Relaxed structures: amorphous SiO2/HfO2 with an oxide layer of 75% Ta and 25% Nd

Each slab has the added oxide between SiO2 below and HfO2 above. Learned potentials melted, quenched and relaxed it. DFT then relaxed only its middle, for up to 12 steps.

A slab (Hf24Nd2O114Si24Ta6), relaxed in r2SCAN:
170
Lattice="10.5 0 0 0 10.5 0 0 0 30" pbc="T T F"
O 3.56 4.599 5.334
O 1.228 3.155 5.537
O 6.222 5.467 5.588
O 5.62 2.829 5.66
O 1.014 5.761 5.686
O 0.452 0.403 5.931
O 6.392 0.08 6.045
Si 5.069 4.354 5.98
Si 2.032 4.522 5.985
O 8.871 6.285 6.001
O 6.923 8.059 6.109
O 0.21 8.219 6.191
Si 7.275 6.494 6.343
Si 0.953 1.858 6.497
Si 10.4 6.647 6.488
Si 6.131 1.59 6.612
Si 7.186 9.444 6.924
Si 10.399 9.663 6.864
O 8.786 9.761 7.034
O 2.431 1.623 7.107
O 7.603 1.926 7.171
O 10.278 2.245 7.552
O 4.848 4.446 7.587
O 2.263 4.556 7.597
O 5.017 1.381 7.765
O 8.531 4.134 7.927
O 7.056 6.276 7.934
Si 8.781 2.547 8.059
O 0.083 6.417 8.098
Si 3.51 1.493 8.299
O 0.661 9.747 8.309
O 6.623 9.384 8.459
Si 3.548 4.322 8.556
Si 7.683 5.137 8.865
O 3.064 0.186 9.108
O 3.448 2.837 9.204
Si 9.804 6.945 9.45
O 8.773 8.23 9.518
Si 1.487 10.449 9.537
O 8.765 1.952 9.572
O 3.8 5.263 9.836
Si 7.241 8.784 9.831
O 6.741 4.268 9.862
O 8.8 5.762 9.889
O 0.782 1.322 10.003
O 6.115 7.678 10.286
O 0.609 7.142 10.358
O 3.316 7.923 10.351
Si 9.939 1.897 10.694
O 1.421 9.547 10.878
O 7.22 9.943 10.936
Si 1.822 7.991 10.984
O 10.233 3.421 11.172
Si 4.76 7.894 11.174
Si 6.677 3.693 11.399
O 6.718 2.087 11.525
Si 4.04 5.146 11.451
O 5.183 4.099 11.897
O 2.54 4.878 12.04
O 9.519 1.11 12.066
O 4.585 6.548 12.051
O 4.888 9.224 12.067
Ta 6.036 0.404 12.208
O 7.967 4.297 12.262
Si 9.583 4.135 12.475
O 1.797 7.437 12.508
O 4.441 1.116 12.793
O 10.491 5.452 12.788
Si 1.574 5.858 12.896
Si 10.023 1.449 13.591
O 6.884 0.12 13.823
O 0.995 0.932 13.841
O 9.853 3.123 13.766
Nd 3.019 0.111 14.218
O 2.122 5.787 14.406
O 9.077 1.056 14.874
O 2.87 8.517 15.376
O 5.847 6.892 15.481
Ta 7.36 0.298 15.714
O 3.297 1.654 15.855
Ta 2.399 6.856 15.906
O 6.301 1.896 16.034
O 8.343 8.874 16.025
O 1.418 3.943 16.259
O 5.95 9.646 16.301
Nd 9.767 2.847 16.524
O 0.61 6.978 16.575
Ta 6.521 7.827 16.749
O 3.648 6.07 16.999
Ta 2.673 2.867 17.056
Ta 9.709 8.181 17.23
O 8.238 0.842 17.321
Si 6.162 2.893 17.325
O 8.083 6.707 17.278
O 1.026 1.775 17.437
O 4.673 3.585 17.384
O 7.561 3.777 17.374
O 0.41 9.563 17.461
O 5.658 7.319 18.473
O 9.895 4.204 18.698
O 8.786 9.023 18.734
O 6.157 1.989 18.795
O 2.515 4.277 18.795
Hf 8.113 5.351 18.846
Hf 1.128 0.374 18.921
O 2.998 1.727 18.853
Hf 4.316 5.616 18.931
O 9.933 6.854 18.897
O 2.848 9.695 18.949
O 6.143 9.811 19.036
O 2.531 6.847 19.108
O 6.205 4.872 19.239
Hf 7.896 0.344 19.305
O 9.739 1.268 19.293
Hf 4.465 0.302 19.432
Hf 0.962 5.543 19.383
O 0.742 9.291 20.323
Hf 6.139 8.198 20.423
Hf 9.757 2.871 20.485
Hf 2.702 2.981 20.501
Hf 6.209 3.224 20.539
Hf 9.518 8.181 20.504
Hf 2.607 8.271 20.474
O 4.345 4.139 20.594
O 8.117 4.074 20.555
O 7.842 6.798 20.613
O 1.146 1.528 20.845
O 0.925 4.096 20.804
O 4.491 6.82 20.804
O 4.417 9.362 20.847
O 7.786 1.637 20.918
O 7.884 9.402 20.915
O 4.489 1.612 20.953
O 0.864 6.806 21.004
O 2.669 2.697 22.583
O 6.172 2.7 22.58
O 9.663 2.703 22.584
O 2.685 7.946 22.576
O 6.179 7.949 22.576
O 9.671 7.951 22.582
O 2.674 0.171 22.772
O 6.178 0.174 22.771
O 9.676 0.173 22.774
O 2.678 5.419 22.775
O 6.178 5.421 22.778
O 9.677 5.425 22.785
Hf 0.925 1.287 23.065
Hf 4.426 1.288 23.06
Hf 7.926 1.292 23.063
Hf 0.93 6.534 23.065
Hf 4.429 6.537 23.062
Hf 7.926 6.54 23.068
Hf 2.675 3.95 24.168
Hf 6.174 3.951 24.168
Hf 9.673 3.951 24.172
Hf 2.68 9.199 24.16
Hf 6.179 9.202 24.16
Hf 9.677 9.203 24.165
O 0.919 2.655 24.538
O 4.425 2.657 24.535
O 7.919 2.658 24.541
O 0.934 7.905 24.532
O 4.433 7.907 24.533
O 7.923 7.91 24.54
O 0.929 5.097 24.598
O 4.423 5.1 24.593
O 7.924 5.101 24.597
O 0.927 10.346 24.591
O 4.427 10.35 24.585
O 7.929 10.352 24.588

A slab (Hf24Nd2O114Si24Ta6), relaxed in r2SCAN:
170
Lattice="10.5 0 0 0 10.5 0 0 0 29" pbc="T T F"
O 8.038 7.598 5.049
O 1.297 8.131 5.134
O 9.515 9.741 5.072
O 1.598 0.231 5.299
O 1.614 5.299 5.252
O 8.597 4.931 5.434
O 2.584 2.646 5.548
O 6.602 9.758 5.528
Si 0.568 9.525 5.632
Si 8.099 9.102 5.679
O 4.185 0.449 6.01
O 0.085 3.268 6.046
Si 8.619 6.443 6.013
Si 1.216 6.733 5.975
Si 2.69 1.112 6.131
Si 1.607 3.85 6.056
O 10.165 6.702 6.415
Si 9.147 3.828 6.51
O 7.977 2.748 6.676
Si 5.559 10.349 6.668
O 2.138 6.81 7.31
O 8.351 9.051 7.291
O 0.426 9.484 7.258
O 6.371 1.012 7.415
O 7.773 6.522 7.386
O 2.039 4.202 7.575
O 2.243 1.185 7.701
O 9.152 0.88 7.876
Si 7.746 1.691 7.872
O 5.19 9.317 7.899
O 9.245 4.48 8.018
Si 9.56 9.828 8.046
Si 2.451 5.575 8.323
O 6.657 4.666 8.645
Si 8.066 5.465 8.566
O 4.051 5.562 8.568
Si 2.647 1.126 9.279
O 7.632 2.191 9.4
Si 5.081 9.754 9.431
O 4.182 0.602 9.479
Si 5.341 5.175 9.491
O 9.342 9.298 9.556
O 1.699 5.853 9.769
O 6.633 9.876 9.893
O 1.525 0.21 10.022
O 2.703 2.589 9.989
O 8.515 6.081 9.971
O 4.269 8.648 10.256
O 5.961 6.396 10.42
O 4.836 4.029 10.511
Si 8.072 9.508 10.549
Si 7.684 1.818 10.96
Si 7.445 6.593 11.081
Si 3.499 3.36 11.164
O 8.426 0.409 11.33
Si 1.925 5.922 11.395
O 7.832 8.135 11.387
O 6.189 1.644 11.507
Si 1.314 0.053 11.662
O 8.407 3.072 11.734
Si 3.664 8.552 11.748
O 2.548 4.494 11.803
O 2.944 7.106 11.801
O 2.679 9.765 12.115
O 0.094 9.614 12.205
O 1.138 1.524 12.259
O 7.609 5.625 12.38
O 3.979 2.509 12.457
O 0.664 6.08 12.451
Si 7.769 4.08 12.848
O 4.911 8.688 12.777
Si 5.493 2.14 12.877
O 6.353 3.465 13.323
O 5.496 0.924 13.924
O 7.477 9.07 13.899
Hf 9.65 9.665 13.947
Nd 0.316 2.411 14.086
O 8.891 4.07 14.07
O 9.674 7.654 14.33
Ta 5.684 9.528 14.305
O 8.759 0.94 14.416
Ta 0.517 6.3 14.37
O 0.928 0.133 14.74
O 1.332 4.591 14.809
O 1.958 7.265 14.886
O 3.678 9.779 15.136
O 5.364 7.974 15.454
O 2.094 2.291 15.607
O 4.541 3.401 15.678
O 7.095 5.465 15.737
O 7.103 2.652 15.919
Ta 2.373 0.425 16.007
Ta 8.286 4.155 15.986
Nd 7.766 7.692 15.955
O 6.738 10.16 15.996
O 9.817 5.758 16.094
O 9.385 9.629 16.144
Hf 2.708 4.106 16.242
Hf 3.448 7.91 16.205
Ta 8.201 0.776 16.303
O 9.622 2.364 16.369
O 3.72 5.864 16.602
O 1.992 9.233 16.897
O 4.042 1.106 17.018
Ta 5.251 2.529 17.141
O 1.065 0.798 17.627
O 6.787 1.336 17.811
O 1.129 4.186 17.825
O 8.869 4.198 17.887
O 1.15 7.25 17.875
O 6.526 7.199 17.916
Hf 0.224 9.347 17.928
O 3.674 3.49 18.134
O 6.141 4.171 18.057
Hf 10.195 5.887 18.226
O 9.151 7.848 18.2
O 3.871 7.855 18.235
O 9.132 0.389 18.256
Hf 10.377 2.305 18.318
Hf 5.011 5.925 18.274
Hf 2.329 7.484 19.507
Hf 7.606 7.506 19.549
Hf 7.537 0.818 19.59
Hf 2.335 4.104 19.572
Hf 7.566 4.082 19.578
O 8.874 2.446 19.707
O 3.575 5.771 19.68
O 8.831 5.808 19.741
O 1.008 9.092 19.8
O 1.11 2.559 19.948
O 6.877 9.39 19.934
O 1.052 5.78 19.956
O 6.293 5.867 20.046
O 6.332 2.401 20.096
O 2.297 0.611 21.677
O 7.547 0.61 21.682
O 2.295 4.111 21.68
O 7.547 4.11 21.683
O 2.297 7.61 21.676
O 7.549 7.609 21.682
O 5.019 0.611 21.874
O 10.268 0.61 21.87
O 5.017 4.108 21.873
O 10.267 4.111 21.874
O 5.021 7.609 21.873
O 10.268 7.611 21.873
Hf 0.883 2.362 22.161
Hf 6.135 2.361 22.166
Hf 0.882 5.862 22.16
Hf 6.134 5.858 22.164
Hf 0.884 9.36 22.159
Hf 6.135 9.36 22.163
Hf 3.547 0.608 23.264
Hf 8.8 0.609 23.265
Hf 3.546 4.108 23.264
Hf 8.797 4.109 23.268
Hf 3.547 7.609 23.261
Hf 8.798 7.61 23.266
O 2.252 2.362 23.636
O 7.503 2.362 23.641
O 2.251 5.865 23.635
O 7.502 5.861 23.64
O 2.253 9.363 23.633
O 7.503 9.363 23.639
O 4.694 2.359 23.691
O 9.945 2.358 23.688
O 4.692 5.858 23.686
O 9.944 5.861 23.689
O 4.694 9.358 23.686
O 9.946 9.36 23.686

A slab (Hf24Nd2O114Si24Ta6), relaxed in r2SCAN:
170
Lattice="10.5 0 0 0 10.5 0 0 0 30" pbc="T T F"
O 3.55 8.438 5.422
O 6.117 7.909 5.484
O 0.806 8.001 5.617
O 8.722 7.001 5.655
O 2.307 5.9 5.864
Si 2.321 7.546 6.044
O 5.354 0.035 6.081
O 6.654 5.325 6.125
Si 4.986 8.916 6.109
Si 7.18 6.887 6.215
O 6.625 2.439 6.486
Si 10.06 7.42 6.521
Si 6.469 0.862 7.006
O 7.717 10.283 6.95
O 0.992 3.598 7.057
Si 6.401 3.985 7.067
Si 1.484 5.181 7.112
O 0.138 6.085 7.282
O 4.889 4.062 7.637
O 9.618 8.591 7.573
O 7.299 7.582 7.7
O 2.421 7.739 7.659
O 4.834 8.659 7.715
Si 8.091 9.01 7.937
O 7.447 4.266 8.266
O 2.571 5.163 8.338
Si 1.266 2.675 8.392
O 0.709 1.144 8.505
Si 3.432 8.661 8.509
O 2.777 10.134 8.502
O 6.251 1.048 8.631
O 2.889 2.609 8.583
Si 3.678 4.028 8.703
Si 1.538 0.13 9.442
O 7.804 9.528 9.426
O 0.671 3.616 9.55
Si 7.183 5.083 9.647
O 5.714 5.899 9.67
Si 7.02 0.367 9.925
O 8.093 6.378 9.929
O 3.887 8.058 9.925
O 0.7 9.325 9.922
O 4.11 3.914 10.341
O 8.087 1.414 10.47
Si 4.984 7.059 10.557
O 7.541 3.933 10.711
O 1.918 0.982 10.769
Si 0.276 4.09 11.021
O 10.195 5.584 10.957
O 6.12 10.4 11.203
Si 8.939 6.508 11.29
Si 0.314 8.79 11.412
Si 8.216 2.66 11.501
O 3.946 6.147 11.466
O 6 7.86 11.505
O 9.387 8.049 11.466
O 9.805 2.948 11.562
Si 4.334 4.553 11.832
O 1.374 7.619 11.81
O 1.483 4.338 12.059
Si 1.689 0.604 12.338
O 5.854 4.59 12.329
Si 6.246 9.247 12.351
O 0.373 10.093 12.398
O 8.144 5.959 12.591
O 2.928 10.124 12.648
Ta 2.327 6.354 12.828
O 7.707 2.375 12.973
O 3.465 4.518 13.22
O 7.649 9.197 13.199
O 1.638 1.904 13.274
Si 6.823 5.401 13.352
O 5.204 9.479 13.562
O 3.312 7.682 13.667
Si 3.607 9.289 13.843
O 10.069 3.947 14.009
O 6.039 6.661 14.005
Ta 1.323 3.664 14.092
O 1.299 5.796 14.179
O 7.11 4.579 14.733
Nd 8.494 2.709 15.062
Ta 8.082 9.242 15.061
O 3.13 9.754 15.265
O 9.848 8.776 15.5
O 7.938 0.442 15.589
O 0.555 2.329 15.709
O 2.068 4.226 15.882
Hf 6.087 6.149 15.92
O 4.96 1.447 16.226
O 7.029 8.164 16.186
O 4.79 4.59 16.513
O 1.722 7.373 16.485
O 4.466 7.187 16.577
Hf 2.995 5.822 17.012
Ta 0.505 8.588 17.103
Nd 4.305 9.642 17.121
O 7.674 5.873 17.151
Ta 0.841 3.316 17.275
Ta 4.87 2.816 17.351
O 9.467 3.664 17.372
O 1.553 9.947 17.787
O 3.045 3.108 17.943
O 6.663 3.121 18.116
O 1.159 5.154 18.063
O 9.016 9.058 18.143
Hf 7.552 7.532 18.411
O 6.149 9.075 18.527
Hf 8.218 4.615 18.828
O 0.614 7.789 18.807
O 0.976 2.183 18.854
O 3.477 5.974 18.91
O 4.76 1.485 18.983
O 9.175 6.339 19.234
O 6.441 5.943 19.256
O 3.633 9.294 19.34
O 8.534 1.595 19.545
Hf 0.633 5.883 19.844
Hf 3.03 2.484 19.937
Hf 1.713 9.32 19.864
Hf 8.594 9.966 19.88
Hf 6.412 2.3 20.014
O 9.938 4.111 20.047
O 4.775 3.612 20.296
Hf 4.775 5.695 20.316
O 10.423 10.478 20.322
Hf 10.21 2.184 20.424
O 7.539 8.257 20.411
Hf 5.379 9.203 20.383
O 7.394 3.91 20.633
O 6.763 0.375 20.696
O 2.309 0.723 20.668
O 2.003 4.06 20.66
O 1.82 7.467 20.743
O 5.042 7.487 21.052
O 3.548 2.311 22.28
O 8.797 2.308 22.278
O 3.549 5.8 22.278
O 8.797 5.805 22.278
O 3.551 9.3 22.274
O 8.803 9.302 22.278
O 1.018 2.303 22.469
O 6.268 2.305 22.472
O 1.019 5.802 22.469
O 6.27 5.803 22.475
O 1.023 9.303 22.477
O 6.274 9.301 22.467
Hf 2.135 0.555 22.759
Hf 7.386 0.555 22.755
Hf 2.138 4.054 22.761
Hf 7.387 4.054 22.761
Hf 2.138 7.552 22.756
Hf 7.39 7.552 22.76
Hf 4.8 2.303 23.865
Hf 10.049 2.303 23.863
Hf 4.8 5.801 23.866
Hf 10.051 5.802 23.864
Hf 4.803 9.3 23.858
Hf 10.05 9.302 23.865
O 3.503 0.555 24.23
O 8.751 0.557 24.231
O 3.505 4.06 24.239
O 8.755 4.06 24.236
O 3.507 7.553 24.229
O 8.757 7.555 24.235
O 0.694 0.555 24.288
O 5.945 0.55 24.279
O 5.949 4.05 24.29
O 0.698 4.051 24.286
O 0.7 7.551 24.286
O 5.95 7.555 24.287

A slab (Hf24Nd2O114Si24Ta6), relaxed in r2SCAN:
170
Lattice="10.5 0 0 0 10.5 0 0 0 30" pbc="T T F"
O 10.174 3.996 5.381
O 0.719 6.55 5.448
O 10.313 9.225 5.541
O 7.575 3.194 5.682
O 9.475 1.37 5.772
O 2.319 4.42 5.759
O 6.128 1.006 5.858
O 4.923 3.544 6.033
Si 0.816 5 6.013
Si 9.132 2.937 6.089
Si 0.765 8.012 6.152
O 2.261 8.677 6.212
O 4.152 6.164 6.301
Si 10.264 0.127 6.425
Si 6.217 2.586 6.36
O 5.412 8.695 6.435
Si 3.755 4.588 6.532
O 3.888 0.28 6.612
O 1.303 0.606 6.641
Si 5.433 10.312 6.753
Si 2.505 10.096 7.014
Si 4.936 7.294 7.178
O 0.504 5.069 7.611
O 6.242 6.45 7.625
O 9.269 3.171 7.693
O 0.287 7.834 7.696
O 9.679 10.195 7.888
O 6.409 2.52 7.985
O 8.171 8.088 8.046
O 3.454 4.271 8.095
O 6.099 10.469 8.236
Si 9.619 8.668 8.446
Si 9.75 4.507 8.478
O 4.032 7.667 8.482
O 8.523 5.543 8.604
Si 7.463 6.754 8.618
O 2.544 9.824 8.606
Si 6.594 1.3 9.046
Si 4.018 3.368 9.447
Si 3.41 8.766 9.495
O 4.893 1.95 9.639
O 10.401 3.994 9.887
O 9.77 8.51 10.039
O 6.827 7.069 10.05
O 7.66 1.437 10.192
O 2.576 3.058 10.232
O 4.891 4.448 10.328
O 4.591 9.487 10.318
O 2.386 8.088 10.516
O 1.813 5.544 10.632
Si 1.294 4.022 10.764
Si 1.938 6.899 11.496
Si 9.717 8.221 11.643
Si 6.842 7.11 11.662
Si 7.147 1.571 11.769
Si 5.502 4.343 11.83
Si 5.078 9.641 11.872
O 6.306 0.231 11.974
O 6.296 2.927 12.023
O 6.452 5.606 12.148
O 0.478 7.303 12.076
O 8.366 7.439 12.088
O 5.794 8.207 12.226
O 1.112 3.49 12.265
O 9.752 9.653 12.367
O 3.06 6.682 12.623
O 8.46 1.598 12.676
O 3.882 10.272 12.708
Nd 2.895 1.769 12.752
O 4.243 4.287 12.882
O 0.842 1.097 13.56
Ta 9.631 0.508 13.723
Si 3.565 5.605 13.736
O 4.816 6.295 14.486
O 2.382 5.046 14.6
Nd 0.635 3.694 14.655
O 2.833 2.218 15
O 8.975 9.65 14.952
O 9.323 1.821 15.195
O 9.764 5.374 15.367
O 6.599 8.17 15.407
O 3.032 8.447 15.588
Si 5.793 6.754 15.658
O 6.971 5.608 15.793
Ta 7.967 9.037 16.419
O 6.851 0.295 16.634
Ta 8.605 5.487 16.734
Ta 2.99 2.214 16.838
O 1.319 3.357 16.911
O 3.994 0.452 17.022
Hf 8.459 1.68 16.984
O 8.816 7.448 16.952
O 1.369 10.339 17.033
O 5.089 6.973 17.074
Ta 2.926 9.258 17.103
O 4.366 3.329 17.221
O 8.852 3.66 17.232
O 9.158 10.349 17.516
Hf 5.8 0.172 18.402
O 6.998 8.804 18.382
O 7.037 2.071 18.475
O 1.948 8.196 18.542
O 1.914 1.811 18.628
O 6.963 5.344 18.601
O 9.669 5.594 18.663
O 4.395 9.008 18.688
Hf 0.347 0.09 18.761
O 9.766 1.87 18.759
Hf 0.569 3.596 18.821
O 1.602 5.446 18.838
O 4.45 5.328 19.032
Hf 5.644 7.038 18.97
Hf 5.559 3.61 19.06
O 4.664 1.72 19.179
O 10 8.695 19.178
Ta 0.513 7.015 19.367
O 7.04 0.141 20.149
Hf 8.217 8.963 20.233
O 1.785 10.407 20.243
Hf 8.255 1.898 20.303
Hf 8.24 5.316 20.269
Hf 3.063 1.681 20.367
O 1.841 3.51 20.41
Hf 2.99 5.256 20.372
O 7.189 7.169 20.402
Hf 3.098 8.832 20.365
O 7.045 3.599 20.535
O 9.598 3.64 20.622
O 9.511 0.166 20.741
O 4.374 7.161 20.715
O 4.317 3.57 20.796
O 9.698 6.863 20.822
O 1.779 7.07 20.783
O 4.231 10.473 20.894
O 3.175 1.827 22.44
O 8.426 1.829 22.445
O 3.166 5.313 22.443
O 8.416 5.313 22.445
O 3.173 8.816 22.442
O 8.425 8.816 22.443
O 0.449 1.818 22.635
O 5.7 1.822 22.638
O 0.443 5.315 22.639
O 5.692 5.321 22.644
O 0.45 8.813 22.631
O 5.695 8.818 22.639
Hf 4.585 0.071 22.927
Hf 9.836 0.065 22.925
Hf 4.579 3.569 22.93
Hf 9.826 3.565 22.931
Hf 4.579 7.068 22.93
Hf 9.831 7.064 22.927
Hf 1.917 1.818 24.023
Hf 7.168 1.821 24.027
Hf 1.912 5.313 24.027
Hf 7.163 5.318 24.031
Hf 1.916 8.813 24.023
Hf 7.166 8.818 24.025
O 0.768 0.064 24.45
O 3.207 0.07 24.391
O 8.459 0.07 24.392
O 3.203 3.567 24.401
O 8.453 3.569 24.406
O 3.204 7.066 24.398
O 8.456 7.066 24.396
O 6.019 0.069 24.453
O 0.762 3.565 24.457
O 6.012 3.569 24.459
O 0.764 7.066 24.455
O 6.014 7.073 24.46

A slab (Hf24Nd2O114Si24Ta6), relaxed in r2SCAN:
170
Lattice="10.5 0 0 0 10.5 0 0 0 30" pbc="T T F"
O 3.506 0.895 5.375
O 6.03 0.002 5.502
O 0.724 1.404 5.525
O 8.492 1.073 5.603
O 3.828 8.836 5.814
Si 4.524 10.298 6.038
Si 2.151 1.126 6.258
Si 7.138 0.727 6.448
Si 9.848 1.529 6.382
O 7.426 4.479 6.431
O 1.508 7.546 6.375
O 4.62 3.964 6.487
O 1.972 4.996 6.584
O 9.909 5.659 6.665
O 9.697 3.078 6.789
Si 2.565 8.672 6.858
O 6.497 2.115 7.018
Si 0.924 6.165 7.049
O 1.912 10.171 6.979
Si 6.124 3.7 7.09
Si 8.919 4.444 7.137
O 2.488 2.455 7.153
Si 3.104 3.962 7.154
O 7.571 10.186 7.631
O 4.598 0.019 7.676
O 9.974 0.565 7.695
O 3.237 8.404 8.332
Si 8.942 10.105 8.513
O 6.092 4.233 8.633
O 3.309 4.565 8.619
O 0.801 6.593 8.618
O 9.435 8.549 8.748
O 8.658 4.427 8.755
Si 4.135 9.627 8.961
Si 10.492 7.618 9.525
Si 7.31 4.379 9.664
O 5.406 9.091 9.77
O 3.354 0.18 9.873
O 9.037 0.154 10.065
Si 2.863 4.31 10.185
O 7.13 5.852 10.331
O 1.108 8.31 10.439
O 2.705 2.718 10.471
O 7.341 3.106 10.647
O 9.577 6.671 10.613
O 1.009 0.763 10.655
O 1.458 5.051 10.675
Si 2.553 1.156 10.873
O 4.087 4.917 11.047
O 6.517 0.573 11.221
Si 7.924 6.931 11.212
O 7.352 8.443 11.188
Si 6.077 9.507 11.193
Si 10.091 0.385 11.325
Si 0.263 5.554 11.653
Si 6.608 2.12 11.753
O 5.123 2.722 11.985
Si 1.008 8.393 12.084
O 9.899 4.378 12.234
O 10.315 9.502 12.226
O 9.708 1.585 12.306
O 3.089 0.77 12.365
Si 4.66 4.224 12.409
O 4.967 9.295 12.356
O 0.701 6.84 12.55
O 8.079 6.469 12.701
O 2.409 8.784 12.753
O 5.916 5.042 12.991
O 7.402 2.272 13.126
Si 3.601 9.883 13.068
O 3.42 4.252 13.426
Ta 9.177 2.963 13.582
Si 7.186 5.66 13.808
O 8.207 4.505 14.317
O 0.418 3.212 14.485
O 3.827 9.915 14.656
O 6.63 6.756 14.844
O 9.271 7.502 14.993
O 7.137 9.911 14.959
O 9.02 1.753 15.227
O 3.578 2.235 15.343
Ta 3.138 4.074 15.319
O 2.229 5.894 15.456
Ta 7.766 8.205 15.805
Nd 3.962 7.382 15.912
O 4.645 4.724 16.141
O 1.421 0.974 16.217
Ta 0.174 2.36 16.22
Ta 7.273 0.821 16.308
O 6.388 2.536 16.321
Nd 10.458 6.005 16.325
Hf 3.396 0.513 16.406
O 1.706 3.674 16.654
O 9.478 3.876 16.765
O 2.504 9.014 16.754
O 8.605 9.784 16.84
O 5.969 8.103 16.862
O 5.619 0.2 17.065
O 8.447 7.272 17.435
Hf 5.493 3.446 17.854
O 8.065 1.572 18.05
O 3.661 2.214 18.044
O 0.553 7.545 18.211
O 0.324 2.288 18.308
O 3.748 7.574 18.352
O 7.209 4.507 18.498
O 0.48 10.021 18.516
O 3.653 10.194 18.498
O 3.866 4.724 18.56
O 0.351 4.885 18.596
Hf 9.23 8.846 18.593
Hf 5.459 8.995 18.556
Hf 9.07 3.539 18.741
Ta 2.08 8.83 18.711
Hf 2.106 3.626 18.752
O 7.339 9.557 18.986
O 5.754 2.164 19.531
O 5.799 7.365 19.771
Hf 7.42 0.865 19.92
Hf 3.937 1.135 19.933
Hf 3.953 6.185 19.948
Hf 0.359 0.973 19.98
Hf 7.318 6.035 19.96
Hf 0.356 6.309 19.996
O 9.051 7.336 20.011
O 2.13 2.182 20.172
O 2.109 7.471 20.163
O 9.105 2.151 20.252
O 2.133 4.935 20.415
O 9.079 4.854 20.402
O 2.119 10.107 20.388
O 9.249 10.134 20.399
O 5.472 10.264 20.415
O 5.598 4.987 20.516
O 0.371 0.822 22.078
O 3.866 0.82 22.082
O 7.37 0.821 22.084
O 0.372 6.071 22.074
O 3.857 6.072 22.074
O 7.362 6.071 22.07
O 0.372 3.545 22.276
O 3.869 3.544 22.275
O 7.373 3.546 22.272
O 0.365 8.796 22.269
O 3.865 8.796 22.275
O 7.366 8.795 22.266
Hf 2.12 4.662 22.562
Hf 5.619 4.661 22.556
Hf 9.123 4.66 22.559
Hf 2.115 9.913 22.563
Hf 5.617 9.913 22.566
Hf 9.117 9.913 22.562
Hf 0.371 2.074 23.666
Hf 3.871 2.075 23.665
Hf 7.372 2.078 23.665
Hf 0.365 7.327 23.659
Hf 3.863 7.323 23.66
Hf 7.364 7.325 23.655
O 2.118 0.782 24.037
O 5.62 0.783 24.039
O 9.124 0.782 24.035
O 2.116 6.033 24.036
O 5.612 6.032 24.025
O 9.116 6.035 24.026
O 2.122 3.224 24.093
O 5.623 3.225 24.085
O 9.121 3.225 24.092
O 2.112 8.475 24.089
O 5.617 8.472 24.087
O 9.113 8.475 24.086
